Relaxed point defects in SnCa3Se4 (Cmmm)

Each is one defect in a periodic cell, named by the atoms that it adds and removes. Nearby atoms may have rearranged, and its site needn't be the most stable one. Unless it was free, the lattice is the bulk crystal's, which may come from another functional.

One Se vacancy (Ca18Se23Sn6, charge +2), relaxed in r2SCAN+rVV10:
47
Lattice="-4.2157 5.9532 8.3953 -4.2157 -5.9532 8.3953 8.4314 0 8.3953" pbc="T T T"
Sn 0.025 0.001 0.075
Sn -0.06 0.003 4.173
Ca 4.442 0.005 4.442
Se -2.027 0.004 6.116
Ca -2.122 -2.993 6.272
Se 2.161 0.004 6.286
Ca -2.123 3.001 6.27
Se 6.484 0.001 6.541
Se -0.066 -3.041 8.427
Sn 0.076 0.009 8.403
Ca 4.185 0.002 8.442
Se -0.071 3.049 8.425
Ca 2.089 -2.993 10.485
Ca -2.149 -2.846 10.496
Se -2.152 0.004 10.46
Se 2.11 0.003 10.476
Se 6.271 0.004 10.489
Ca -2.153 2.855 10.498
Ca 2.088 3 10.486
Se -0.045 -3.057 12.567
Se -4.232 -2.961 12.581
Se 4.191 -2.954 12.59
Ca -4.239 0.003 12.576
Sn 0.033 0.004 12.596
Ca 4.189 0.002 12.551
Se -4.235 2.966 12.583
Se 4.189 2.96 12.59
Se -0.05 3.068 12.563
Se -2.117 0.002 14.62
Ca -2.12 -2.987 14.686
Ca 2.111 -2.939 14.708
Se -6.307 0.004 14.683
Se 2.144 0 14.687
Ca 2.109 2.943 14.706
Ca -2.122 2.993 14.687
Ca -4.096 0.005 16.631
Ca 4.223 0.003 16.749
Se -0.017 -2.997 16.775
Se 4.209 -2.951 16.785
Sn -0.005 0.002 16.781
Se -0.017 3.002 16.772
Se 4.209 2.96 16.787
Ca 2.075 -2.971 18.881
Se -2.255 0.005 18.899
Se 2.145 0.004 18.862
Ca 2.074 2.977 18.881
Sn 0.078 0.004 20.93

One Se vacancy (Ca18Se23Sn6, charge -2, atomic moments summing to 0.9 μB), loosely relaxed in r2SCAN+rVV10:
47
Lattice="-4.2157 5.9532 8.3953 -4.2157 -5.9532 8.3953 8.4314 0 8.3953" pbc="T T T"
Sn -0.026 -0.03 3.972
Se 6.214 0.003 6.208
Ca -2.199 -2.999 6.308
Se 2.153 0.006 6.266
Ca -2.193 3.005 6.305
Se -2.267 0.003 6.394
Sn -0.046 0.007 8.233
Se -0.021 -2.973 8.345
Ca 4.259 0.002 8.355
Se -0.033 3.003 8.353
Ca -2.186 -2.856 10.429
Ca -2.196 2.861 10.437
Ca 2.072 -2.971 10.456
Se -2.176 0.003 10.474
Se 2.151 0.005 10.455
Se 6.198 0 10.496
Ca 2.069 2.982 10.453
Se -0.052 -2.994 12.533
Ca -4.295 -0.006 12.543
Sn 0.016 0.007 12.531
Se -0.052 3 12.531
Se -4.255 -2.937 12.561
Se 4.167 -2.949 12.56
Ca 4.213 0.003 12.591
Se -4.265 2.931 12.568
Se 4.169 2.956 12.56
Ca -2.15 -2.992 14.628
Se -6.313 0.003 14.593
Se -2.151 0.007 14.595
Se 2.089 0.005 14.65
Ca -2.143 3.004 14.627
Ca 2.104 -3.016 14.693
Ca 2.103 3.025 14.691
Ca -4.194 0.014 16.623
Se -0.053 -2.995 16.75
Se -0.054 2.999 16.747
Se 4.16 -2.919 16.774
Sn -0.01 0.004 16.79
Ca 4.123 0.004 16.79
Se 4.159 2.927 16.772
Sn -6.616 0.007 18.54
Ca 2.102 -3.02 18.839
Se -2.217 0.006 18.803
Ca 2.095 3.025 18.833
Se 2.072 0.004 18.862
Ca -4.241 0.004 20.935
Sn -0.019 0.003 21.097

One Se vacancy (Ca18Se23Sn6, charge +1, atomic moments summing to 0.4 μB), loosely relaxed in r2SCAN+rVV10:
47
Lattice="-4.2157 5.9532 8.3953 -4.2157 -5.9532 8.3953 8.4314 0 8.3953" pbc="T T T"
Sn 0.137 0.002 0.164
Sn 0.054 0.004 4.07
Ca 4.33 0.004 4.336
Se -2.059 0.003 6.19
Ca -2.123 -2.978 6.278
Se 2.151 0.004 6.292
Ca -2.123 2.985 6.276
Se 6.395 0.001 6.413
Se -0.052 -3.028 8.417
Ca -4.2 0.005 8.364
Sn 0.034 0.007 8.373
Ca 4.215 0.002 8.413
Se -0.054 3.032 8.415
Ca 2.091 -2.982 10.487
Ca -2.146 -2.898 10.492
Se -2.158 0.007 10.481
Se 2.141 0.001 10.486
Se 6.304 0.004 10.489
Ca -2.145 2.91 10.494
Ca 2.091 2.987 10.488
Se -4.233 -2.957 12.582
Se -0.044 -3.033 12.568
Se 4.194 -2.95 12.588
Ca -4.239 0.004 12.579
Sn 0.029 0.004 12.59
Ca 4.216 0.002 12.574
Se -4.233 2.966 12.585
Se -0.043 3.039 12.57
Se 4.194 2.955 12.588
Ca -2.125 -2.983 14.688
Ca 2.108 -2.966 14.702
Se -6.308 0.004 14.685
Se -2.147 0.002 14.66
Se 2.145 0.002 14.689
Ca -2.125 2.989 14.689
Ca 2.107 2.971 14.7
Ca -4.172 0.004 16.699
Se -0.018 -2.998 16.78
Se 4.207 -2.952 16.787
Sn 0 0.003 16.792
Se -0.018 3.002 16.778
Se 4.209 2.964 16.789
Ca 2.085 -2.964 18.88
Se -2.237 0.002 18.89
Se 2.145 0.004 18.865
Ca 2.085 2.971 18.88
Sn 0.026 0.003 20.983

One Se vacancy (Ca18Se23Sn6, charge -1, atomic moments summing to 1.5 μB), relaxed in r2SCAN+rVV10:
47
Lattice="-4.2157 5.9532 8.3953 -4.2157 -5.9532 8.3953 8.4314 0 8.3953" pbc="T T T"
Sn 1.577 0.005 1.601
Sn -0.109 0.002 4.07
Se -2.144 0.003 6.244
Se 6.219 0.003 6.208
Ca -2.192 -3.019 6.301
Se 2.118 0.003 6.261
Ca -2.191 3.026 6.299
Sn 0.016 0.002 8.311
Se -0.033 -3 8.365
Ca 4.264 0.002 8.356
Se -0.035 3.005 8.364
Ca -2.177 -2.837 10.437
Se 2.138 0.004 10.438
Ca -2.179 2.845 10.437
Ca 2.077 -2.982 10.461
Se -2.18 0.004 10.481
Se 6.22 0.004 10.52
Ca 2.076 2.988 10.46
Se -0.059 -3.001 12.534
Se -0.061 3.008 12.532
Se -4.264 -2.958 12.576
Se 4.175 -2.949 12.557
Ca -4.303 0.002 12.561
Sn 0.014 0.007 12.556
Ca 4.188 0.001 12.568
Se -4.265 2.964 12.577
Se 4.175 2.955 12.557
Ca -2.14 -2.987 14.642
Se -6.317 0.004 14.635
Se -2.152 0.003 14.604
Ca -2.139 2.993 14.642
Ca 2.111 -3.014 14.689
Se 2.105 0.005 14.653
Ca 2.108 3.023 14.687
Ca -4.181 0.001 16.634
Se -0.045 3.004 16.75
Se -0.045 -2.999 16.751
Se 4.181 -2.902 16.768
Sn 0.011 0.005 16.793
Ca 4.171 0.004 16.75
Se 4.18 2.911 16.766
Ca 2.101 -3 18.831
Se -2.238 0.003 18.819
Se 2.107 0.005 18.845
Ca 2.098 3.008 18.83
Ca -4.248 0.003 20.946
Sn -0.035 0.004 21.094

One Se vacancy (Ca18Se23Sn6, charge -3, atomic moments summing to 0.4 μB), loosely relaxed in r2SCAN+rVV10:
47
Lattice="-4.2157 5.9532 8.3953 -4.2157 -5.9532 8.3953 8.4314 0 8.3953" pbc="T T T"
Sn 0.082 0.003 3.909
Se 6.199 0.003 6.192
Ca -2.194 -2.994 6.316
Se 2.155 0.003 6.271
Ca -2.194 3.002 6.317
Se -2.277 0.004 6.394
Sn -0.071 0.002 8.227
Se 0.004 -2.966 8.323
Ca 4.259 0.002 8.349
Se 0.003 2.974 8.322
Ca -2.203 -2.904 10.431
Ca -2.202 2.912 10.432
Ca 2.064 2.977 10.449
Ca 2.062 -2.973 10.451
Se -2.197 0.002 10.472
Se 2.154 0.003 10.456
Se 6.199 0.002 10.475
Sn -0.013 0.006 12.527
Se -0.023 -2.98 12.554
Se -4.287 -2.886 12.587
Se 4.17 -2.949 12.552
Ca -4.302 0.003 12.556
Ca 4.23 0.003 12.584
Se -4.287 2.893 12.586
Se -0.021 2.984 12.555
Se 4.172 2.956 12.553
Ca -2.153 -2.991 14.614
Se -6.338 0.005 14.622
Se -2.167 0.003 14.619
Se 2.086 0.005 14.633
Ca -2.154 2.998 14.614
Ca 2.1 -3.013 14.684
Ca 2.101 3.022 14.685
Ca -4.244 0.003 16.672
Se -0.053 -2.994 16.751
Se 4.134 -2.897 16.752
Sn -0.021 0.004 16.789
Ca 4.116 0.004 16.787
Se 4.135 2.907 16.754
Se -0.055 2.999 16.75
Sn -6.492 0.007 18.645
Ca 2.116 -3.03 18.836
Se -2.201 0.002 18.802
Ca 2.114 3.036 18.836
Se 2.06 0.005 18.865
Ca -4.284 0.001 20.899
Sn -0.02 0.003 21.102

One Sn vacancy (Ca18Se24Sn5, charge -2), relaxed in r2SCAN+rVV10:
47
Lattice="-4.2157 5.9532 8.3953 -4.2157 -5.9532 8.3953 8.4314 0 8.3953" pbc="T T T"
Sn -0.001 0.002 4.046
Ca -2.147 -3.006 6.323
Se -2.133 0.004 6.296
Se 2.178 0.003 6.324
Se 6.277 0.003 6.26
Ca -2.148 3.015 6.323
Se 0.014 -2.996 8.384
Ca -4.212 0.004 8.387
Sn -0.008 0.002 8.352
Ca 4.302 0.004 8.392
Se 0.014 3.004 8.382
Ca -2.146 -3.014 10.452
Ca 2.109 -2.98 10.495
Se -2.133 0.001 10.496
Se 2.169 0.003 10.485
Se 6.276 0.002 10.528
Ca -2.145 3.021 10.453
Ca 2.111 2.986 10.493
Se 0.002 -2.986 12.585
Se -4.216 -2.949 12.592
Se 4.222 -2.949 12.578
Ca -4.236 0.003 12.576
Sn 0.003 0.003 12.585
Ca 4.241 0.003 12.595
Se -4.215 2.955 12.592
Se 0.005 2.992 12.585
Se 4.223 2.955 12.578
Se -6.27 0.005 14.644
Ca -2.103 -2.981 14.676
Ca 2.153 -3.013 14.715
Se -2.164 0.003 14.686
Se 2.139 0.007 14.675
Ca -2.103 2.987 14.675
Ca 2.154 3.022 14.715
Se -0.006 -2.998 16.786
Se 4.218 -2.911 16.783
Ca -4.297 0.003 16.782
Sn 0.015 0.004 16.82
Se 4.218 2.919 16.784
Se -0.006 3.003 16.785
Ca 2.153 -3.007 18.848
Se -2.17 0.003 18.846
Ca 2.153 3.014 18.848
Se -6.272 0.005 18.912
Se 2.14 0.005 18.874
Ca -4.212 0.003 20.98
Sn 0.007 0.004 21.125

One interstitial Se atom (Ca18Se25Sn6, charge -2), loosely relaxed in r2SCAN+rVV10:
49
Lattice="-4.2157 5.9532 8.3953 -4.2157 -5.9532 8.3953 8.4314 0 8.3953" pbc="T T T"
Sn 0.204 -0.257 4.235
Ca -2.066 2.955 6.283
Ca -2.257 -2.964 6.372
Se -2.189 0.001 6.386
Se 2.03 0.266 6.651
Ca -4.227 0.012 8.445
Ca 4.239 -0.001 8.396
Sn -0.005 0.09 8.434
Se 0.033 3.107 8.372
Se -0.082 -2.915 8.45
Se -2.153 -5.684 10.161
Ca -2.096 2.912 10.308
Ca 2.271 2.934 10.381
Ca 2.076 -2.994 10.494
Ca -2.165 -2.864 10.528
Se 2.216 -0.07 10.493
Se 6.246 -0.011 10.476
Se -2.249 0.055 10.597
Se 0.629 2.653 12.516
Se -0.017 -3.069 12.58
Se 4.105 -2.957 12.592
Se -4.212 -2.879 12.613
Ca -4.286 0.02 12.621
Ca 4.259 0.002 12.613
Sn 0.121 0.059 12.571
Se 4.338 2.954 12.594
Se -1.876 4.193 12.619
Se -4.711 2.807 12.651
Se 1.994 5.924 14.623
Ca 2.078 -3.007 14.663
Ca -2.111 -2.876 14.672
Se 2.198 -0.051 14.727
Se -6.37 -0.019 14.691
Se -2.172 0.058 14.681
Ca 2.214 2.95 14.723
Ca -2.225 2.927 14.914
Ca -4.244 0.064 16.726
Sn 4.193 -5.888 16.802
Se 0.081 -2.977 16.756
Se 4.135 -2.915 16.81
Sn 0.018 -0.01 16.759
Se -0.007 2.995 16.772
Se 4.205 2.958 16.802
Se -2.146 -0.016 18.798
Ca 2.149 -3.004 18.926
Se 2.085 -0.017 18.865
Ca 2.004 2.981 18.872
Ca -4.144 0.044 20.891
Sn -0.016 -0.01 20.995

One interstitial Se atom (Ca18Se25Sn6, charge -1, atomic moments summing to 0.6 μB), loosely relaxed in r2SCAN+rVV10:
49
Lattice="-4.2157 5.9532 8.3953 -4.2157 -5.9532 8.3953 8.4314 0 8.3953" pbc="T T T"
Sn 0.199 -0.264 4.231
Se 6.217 -0.001 6.24
Ca -2.243 -2.962 6.346
Se -2.148 0.006 6.316
Ca -2.09 2.97 6.26
Se 2.073 0.21 6.575
Ca 4.257 0.009 8.421
Sn -0.006 0.094 8.419
Se 0.006 3.073 8.368
Se -0.147 -2.946 8.508
Se -2.168 -5.778 10.273
Ca -2.188 2.939 10.254
Ca 2.288 2.997 10.302
Ca 2.07 -2.97 10.519
Ca -2.199 -2.896 10.536
Se 2.188 -0.03 10.484
Se 6.298 -0.004 10.524
Se -2.232 0.056 10.551
Se 0.7 2.687 12.476
Ca 0.002 -5.843 12.551
Se -0.031 -3.006 12.585
Se -4.224 -2.932 12.615
Se 4.126 -2.936 12.587
Ca -4.261 0.009 12.612
Sn 0.041 0.029 12.567
Ca 4.235 0.023 12.6
Se -4.619 2.85 12.636
Se 4.305 2.974 12.575
Se -1.593 3.889 12.672
Ca 2.095 -2.979 14.653
Ca -2.121 -2.891 14.679
Se -6.347 -0.003 14.692
Se 2.168 -0.016 14.707
Se -2.186 0.058 14.705
Ca 2.193 2.993 14.756
Ca -2.314 2.927 15.027
Se 0.094 -2.977 16.724
Sn 4.192 -5.876 16.791
Se 4.147 -2.927 16.801
Ca -4.263 0.036 16.768
Sn 0.027 0.009 16.774
Ca 4.209 0.003 16.793
Se -0.025 3.01 16.783
Se 4.174 2.953 16.769
Se -2.172 0.015 18.835
Ca 2.14 -2.988 18.916
Se 2.11 -0.007 18.864
Ca 2.01 2.98 18.881
Sn -0.032 -0.005 20.986

One interstitial Ca atom (Ca19Se24Sn6, charge +2), relaxed in r2SCAN+rVV10:
49
Lattice="-4.2157 5.9532 8.3953 -4.2157 -5.9532 8.3953 8.4314 0 8.3953" pbc="T T T"
Sn -0.031 0.041 4.153
Ca 4.202 0.012 4.227
Ca -2.138 -2.969 6.282
Se -2.102 0.01 6.285
Se 2.143 0.129 6.292
Ca -2.075 2.984 6.304
Sn -0.038 0.066 8.254
Sn -4.18 -5.91 8.435
Se -0.056 -2.983 8.434
Ca -4.151 0.007 8.394
Ca 4.234 0.011 8.362
Se -4.141 2.957 8.441
Se 0.001 2.998 8.443
Ca 2.155 -3.036 10.411
Ca -2.158 -3.018 10.473
Se 2.149 -0.067 10.46
Se -2.126 -0.033 10.497
Se 6.287 -0.005 10.454
Ca -2.099 2.99 10.543
Ca 2.065 2.916 10.57
Sn 0.024 -0.328 12.1
Se 0.02 -2.996 12.533
Se 4.216 -2.955 12.539
Se -4.289 2.956 12.538
Se 4.278 2.971 12.549
Se -4.209 -2.951 12.591
Ca -4.278 0.005 12.587
Ca 4.296 0.01 12.554
Se -0.004 3.082 12.679
Se 2.079 -5.828 14.691
Ca -2.154 -2.893 14.701
Ca 2.159 -2.894 14.676
Se -6.326 0.011 14.696
Se -2.439 0.001 14.707
Se 2.441 0.003 14.67
Ca 0 1.102 14.69
Ca -2.385 3.201 14.678
Ca 2.387 3.197 14.696
Se 0.005 3.082 16.695
Se -0.015 -2.998 16.846
Se 4.213 -2.948 16.786
Ca -4.293 0.01 16.822
Sn -0.021 -0.331 17.279
Ca 2.099 2.989 18.833
Ca 2.163 -3.018 18.904
Se -2.146 -0.07 18.917
Se -6.28 -0.002 18.926
Se 2.129 -0.029 18.878
Sn 0.041 0.067 21.123

One interstitial Ca atom (Ca19Se24Sn6, charge +1, atomic moments summing to 0.5 μB), relaxed in r2SCAN+rVV10:
49
Lattice="-4.2157 5.9532 8.3953 -4.2157 -5.9532 8.3953 8.4314 0 8.3953" pbc="T T T"
Se 2.105 0.003 2.13
Sn -0.026 0.047 4.144
Ca 4.136 -0.012 4.266
Ca -2.142 -2.96 6.251
Se -2.088 0.023 6.27
Se 2.099 0.097 6.297
Ca -2.067 3 6.286
Ca 4.236 0.001 8.338
Sn -0.034 0.057 8.275
Sn -4.199 -5.904 8.39
Se -0.073 -2.96 8.4
Ca -4.106 0.031 8.369
Se -4.128 2.989 8.409
Se -0.006 3.012 8.438
Ca 2.114 -3.029 10.416
Se 6.301 0.024 10.418
Ca -2.148 -2.993 10.477
Se -2.085 -0.006 10.519
Se 2.144 -0.03 10.468
Ca -2.091 2.995 10.544
Ca 2.082 2.981 10.555
Sn 0.048 -0.238 12.177
Se -0.001 -2.983 12.545
Se 4.226 -2.958 12.508
Ca 4.326 0.003 12.505
Se -4.263 2.998 12.545
Se -4.216 -2.936 12.572
Ca -4.24 0.027 12.587
Se 4.287 2.958 12.558
Se 0 2.982 12.745
Se 2.109 -5.868 14.645
Ca 2.163 -2.91 14.645
Se -6.362 0.023 14.634
Se 2.506 0.001 14.613
Ca -2.159 -2.892 14.689
Se -2.468 0.014 14.709
Ca -2.338 3.146 14.677
Ca 2.356 3.151 14.669
Ca 0.026 0.918 14.991
Se -0.012 -3.101 16.713
Se 0.006 3.109 16.722
Se 4.224 -2.93 16.767
Ca -4.357 0.026 16.797
Sn -0.044 -0.503 17.643
Ca 2.129 2.995 18.818
Ca 2.14 -2.948 18.866
Se -2.435 0.016 18.947
Se 2.374 0.065 18.866
Sn 0.03 0.018 20.993

One interstitial Sn atom (Ca18Se24Sn7, charge +4), loosely relaxed in r2SCAN+rVV10:
49
Lattice="-4.2157 5.9532 8.3953 -4.2157 -5.9532 8.3953 8.4314 0 8.3953" pbc="T T T"
Se 2.151 -0.02 2.192
Sn -0.054 0.04 4.155
Ca 4.205 -0.002 4.261
Ca -2.146 -2.956 6.284
Se -2.183 0.016 6.285
Se 2.121 0.112 6.287
Ca -2.07 2.996 6.3
Sn -0.07 0.066 8.225
Ca 4.228 -0.003 8.326
Sn -4.168 -5.912 8.434
Ca -4.136 0.027 8.447
Se -4.142 2.969 8.445
Se -0.053 -2.965 8.45
Se 0.021 3.018 8.454
Ca 2.14 -3.061 10.415
Se 6.277 -0.032 10.399
Ca -2.173 -3.03 10.476
Se 2.107 -0.074 10.458
Se -2.092 -0.021 10.548
Ca -2.112 2.993 10.536
Ca 2.082 2.898 10.563
Sn 0.026 -0.371 12.088
Se 4.201 -2.93 12.518
Ca 4.303 0.029 12.489
Se -4.282 2.975 12.536
Se 4.277 2.98 12.529
Se 0.021 -2.982 12.557
Se -4.189 -2.923 12.607
Ca -4.29 0.027 12.554
Se -0.004 2.968 12.795
Se 2.085 -5.827 14.694
Ca -2.163 -2.928 14.708
Ca 2.18 -2.917 14.676
Se -6.258 0.024 14.693
Se -2.38 0.063 14.708
Se 2.402 0.108 14.681
Sn 0.006 0.967 14.68
Ca -2.411 3.2 14.687
Ca 2.421 3.216 14.687
Se 0.006 2.962 16.566
Se -0.007 -2.988 16.825
Se 4.203 -2.914 16.783
Ca -4.312 0.031 16.877
Sn -0.026 -0.373 17.288
Se 2.098 -0.021 18.842
Ca 2.115 2.989 18.836
Ca 2.181 -3.037 18.909
Se -2.119 -0.075 18.912
Sn 0.062 0.071 21.143

One interstitial Sn atom (Ca18Se24Sn7, charge +2), relaxed in r2SCAN+rVV10:
49
Lattice="-4.2157 5.9532 8.3953 -4.2157 -5.9532 8.3953 8.4314 0 8.3953" pbc="T T T"
Sn -0.02 0.028 4.161
Ca -2.115 -2.963 6.288
Se -2.089 0.015 6.291
Se 2.147 0.088 6.3
Ca -2.096 2.989 6.295
Sn -0.018 0.054 8.245
Sn -4.187 -5.922 8.421
Se -4.206 -2.959 8.402
Se -0.024 -2.977 8.423
Ca -4.119 0.001 8.408
Ca 4.236 0.021 8.378
Se -4.174 2.95 8.415
Se -0.017 3 8.429
Ca 2.159 -2.989 10.433
Se -2.077 -5.942 10.523
Ca -2.15 -3.014 10.472
Se -2.118 -0.025 10.529
Se 2.138 -0.002 10.489
Se 6.305 0.01 10.452
Ca -2.118 3.004 10.519
Ca 2.055 2.961 10.551
Sn 0.02 -0.292 12.117
Ca 4.328 0.018 12.539
Ca -0.019 -5.93 12.606
Se -4.222 -2.962 12.579
Se 0.021 -2.964 12.554
Se 4.233 -2.954 12.553
Ca -4.306 -0.002 12.568
Se -4.259 2.948 12.561
Se 4.243 2.98 12.556
Se -0.021 3.121 12.582
Se 2.064 -5.864 14.683
Ca -2.185 -2.938 14.696
Ca 2.186 -2.94 14.681
Se -2.509 -0.072 14.701
Se 2.513 -0.081 14.669
Se -6.335 0.014 14.686
Sn 0.006 0.927 14.708
Ca -2.261 3.12 14.68
Ca 2.264 3.124 14.689
Se -0.021 -2.967 16.828
Ca -4.318 0.016 16.832
Se 0.02 3.122 16.796
Sn -0.019 -0.307 17.279
Se 2.119 -0.02 18.85
Ca 2.156 -3.014 18.905
Se -2.138 -0.003 18.888
Ca 2.119 3.005 18.854
Sn 0.026 0.062 21.138

One interstitial Sn atom (Ca18Se24Sn7, charge +3, atomic moments summing to 0.7 μB), loosely relaxed in r2SCAN+rVV10:
49
Lattice="-4.2157 5.9532 8.3953 -4.2157 -5.9532 8.3953 8.4314 0 8.3953" pbc="T T T"
Se 2.145 -0.004 2.167
Sn -0.036 0.03 4.159
Ca 4.202 0.006 4.238
Ca -2.126 -2.956 6.283
Se -2.133 0.018 6.289
Se 2.134 0.097 6.292
Ca -2.085 2.994 6.3
Sn -0.042 0.062 8.232
Ca 4.232 0.005 8.348
Sn -4.178 -5.92 8.43
Se -0.04 -2.968 8.434
Se -4.215 -2.933 8.394
Ca -4.121 0.021 8.427
Se -4.157 2.964 8.431
Se -0.001 3.015 8.443
Ca 2.15 -3.026 10.42
Se 6.29 -0.01 10.42
Ca -2.157 -3.023 10.477
Se -2.109 -0.021 10.543
Se 2.129 -0.039 10.473
Ca -2.115 3.001 10.533
Ca 2.068 2.929 10.559
Sn 0.028 -0.34 12.091
Se 4.218 -2.937 12.537
Ca 4.322 0.028 12.512
Se -4.27 2.962 12.548
Se 4.261 2.985 12.546
Se 0.023 -2.976 12.557
Se -4.208 -2.937 12.593
Ca -4.306 0.018 12.562
Se -0.009 3.042 12.697
Se 2.081 -5.849 14.69
Ca -2.175 -2.933 14.705
Ca 2.183 -2.925 14.677
Se -6.305 0.021 14.689
Se -2.464 -0.002 14.707
Se 2.473 0.016 14.674
Sn 0.005 0.918 14.689
Ca -2.339 3.158 14.684
Ca 2.345 3.164 14.691
Se 0.013 3.04 16.674
Se -0.013 -2.98 16.825
Ca -4.326 0.027 16.859
Sn -0.026 -0.343 17.289
Se 2.112 -0.019 18.841
Ca 2.117 2.998 18.842
Ca 2.165 -3.025 18.906
Se -2.134 -0.039 18.898
Sn 0.044 0.067 21.137

One interstitial Sn atom (Ca18Se24Sn7, charge +1, atomic moments summing to 0.6 μB), loosely relaxed in r2SCAN+rVV10:
49
Lattice="-4.2157 5.9532 8.3953 -4.2157 -5.9532 8.3953 8.4314 0 8.3953" pbc="T T T"
Sn 0.006 0.02 4.16
Ca 4.128 0.03 4.224
Ca -2.106 -2.942 6.247
Se -2.071 0.029 6.245
Se 2.121 0.037 6.296
Ca -2.103 2.998 6.251
Sn -0.011 0.032 8.298
Se -4.191 2.972 8.346
Sn -4.197 -5.932 8.388
Se -4.186 -2.954 8.371
Se -0.025 -2.958 8.359
Ca -4.06 0.014 8.355
Ca 4.222 0.013 8.361
Se -0.028 3.02 8.38
Se 6.326 0.018 10.418
Se -2.123 -5.928 10.487
Ca -2.106 -2.973 10.47
Ca 2.069 -2.937 10.47
Se -2.085 0.012 10.518
Se 2.131 0.042 10.482
Ca -2.12 3.013 10.469
Ca 2.037 2.996 10.498
Sn 0.029 -0.022 12.343
Se 4.24 -2.958 12.525
Ca 4.331 0.022 12.487
Se -4.227 2.978 12.547
Se 4.241 2.978 12.524
Se -0.025 3.061 12.543
Se -4.215 -2.95 12.554
Se -0.009 -2.938 12.58
Ca -4.236 0.017 12.557
Se 2.083 -5.926 14.633
Ca 2.177 -2.96 14.633
Se 2.538 -0.095 14.62
Se -6.359 0.03 14.605
Ca -2.186 3.037 14.64
Ca 2.194 3.027 14.608
Ca -2.171 -2.956 14.663
Se -2.484 -0.062 14.707
Sn 0.037 0.765 15.332
Se 0.002 -3.082 16.699
Ca -4.381 0.032 16.783
Se -0.002 3.145 16.851
Sn -0.034 -0.565 17.756
Se 2.362 0.056 18.82
Ca 2.155 3.006 18.84
Ca 2.175 -2.992 18.867
Se -2.417 0.102 18.894
Sn -0.011 0.056 21.103

Se in place of one Ca atom (Ca17Se25Sn6, charge +2), relaxed in r2SCAN+rVV10:
48
Lattice="-4.2157 5.9532 8.3953 -4.2157 -5.9532 8.3953 8.4314 0 8.3953" pbc="T T T"
Sn 0.024 -0.006 4.15
Ca 4.208 -0.003 4.203
Se -2.047 -0.003 6.232
Ca -2.107 -2.985 6.283
Se 2.112 -0.002 6.336
Ca -2.106 2.979 6.28
Se -4.208 -2.949 8.384
Se -0.001 -2.829 8.39
Sn 0.001 -0.002 8.391
Ca 4.221 -0.002 8.396
Sn 8.41 -0.002 8.415
Se 0.002 2.834 8.39
Se -4.205 2.939 8.382
Se -2.108 -0.004 10.444
Ca -2.119 -2.984 10.495
Ca 2.111 -2.989 10.502
Se 2.05 -0.002 10.55
Se 6.275 0 10.514
Ca -2.119 2.976 10.495
Ca 2.111 2.984 10.502
Se -4.219 -2.959 12.596
Se 0.006 -3 12.58
Se 4.218 -3.041 12.591
Ca -4.2 -0.004 12.577
Sn -0.025 -0.001 12.635
Ca 4.217 -0.003 12.59
Se -4.22 2.954 12.598
Se 0.005 2.993 12.58
Se 4.219 3.035 12.589
Se -6.532 -0.001 14.461
Ca -2.095 -2.974 14.681
Ca 2.101 -2.979 14.699
Se 2.158 -0.007 14.665
Ca -2.095 2.97 14.684
Ca 2.1 2.972 14.7
Se -2.278 -0.003 14.808
Se -0.005 -3.012 16.794
Se -4.228 -0.011 16.777
Sn 0.016 -0.005 16.773
Ca 4.212 -0.005 16.783
Se -0.009 3.009 16.795
Se -6.153 -0.004 18.762
Ca 2.117 -2.979 18.874
Se 2.078 -0.002 18.932
Ca 2.116 2.975 18.873
Se -1.883 -0.006 19.126
Sn 0.003 -0.002 20.986
Se -2.073 -0.003 23.039

Se in place of one Ca atom (Ca17Se25Sn6, charge +4, atomic moments summing to 1.3 μB), relaxed in r2SCAN+rVV10:
48
Lattice="-4.2157 5.9532 8.3953 -4.2157 -5.9532 8.3953 8.4314 0 8.3953" pbc="T T T"
Sn 0.016 -0.005 4.208
Se -2.067 -0.006 6.223
Ca -2.092 -2.984 6.273
Se 2.133 0.003 6.322
Ca -2.093 2.98 6.273
Se -4.209 -3.055 8.38
Se 0 -2.85 8.391
Ca -4.203 -0.004 8.388
Sn 0.01 -0.001 8.403
Ca 4.2 -0.002 8.393
Sn 8.397 -0.006 8.394
Se -0.003 2.866 8.398
Se 6.341 -0.006 10.422
Ca -2.109 -2.973 10.5
Ca 2.096 -2.983 10.508
Se -2.133 -0.009 10.459
Se 2.081 0.001 10.541
Ca -2.112 2.964 10.505
Ca 2.098 2.978 10.511
Se -4.214 -2.952 12.601
Se 0 -3.01 12.578
Se 4.215 -3.044 12.59
Ca -4.187 -0.004 12.62
Sn -0.025 -0.002 12.597
Ca 4.213 -0.003 12.587
Se -4.22 2.945 12.594
Se 0.005 3.003 12.586
Se 4.222 3.038 12.588
Ca -0.021 5.951 12.566
Se -6.57 0.002 14.482
Ca -2.104 -2.981 14.677
Ca 2.096 -2.974 14.677
Ca -2.105 2.976 14.678
Ca 2.099 2.968 14.677
Se 2.089 0 14.756
Se -2.182 -0.01 14.901
Se -0.002 -2.899 16.796
Se -4.249 -0.017 16.814
Sn 0.016 -0.002 16.771
Se 0.001 2.898 16.797
Se 4.218 3.042 16.775
Se -6.214 0 18.649
Ca 2.125 -2.982 18.895
Se 2.027 0.002 18.882
Ca 2.12 2.977 18.895
Se -1.857 -0.009 19.094
Sn 0.011 -0.003 20.976
Se -2.021 -0.008 23.087
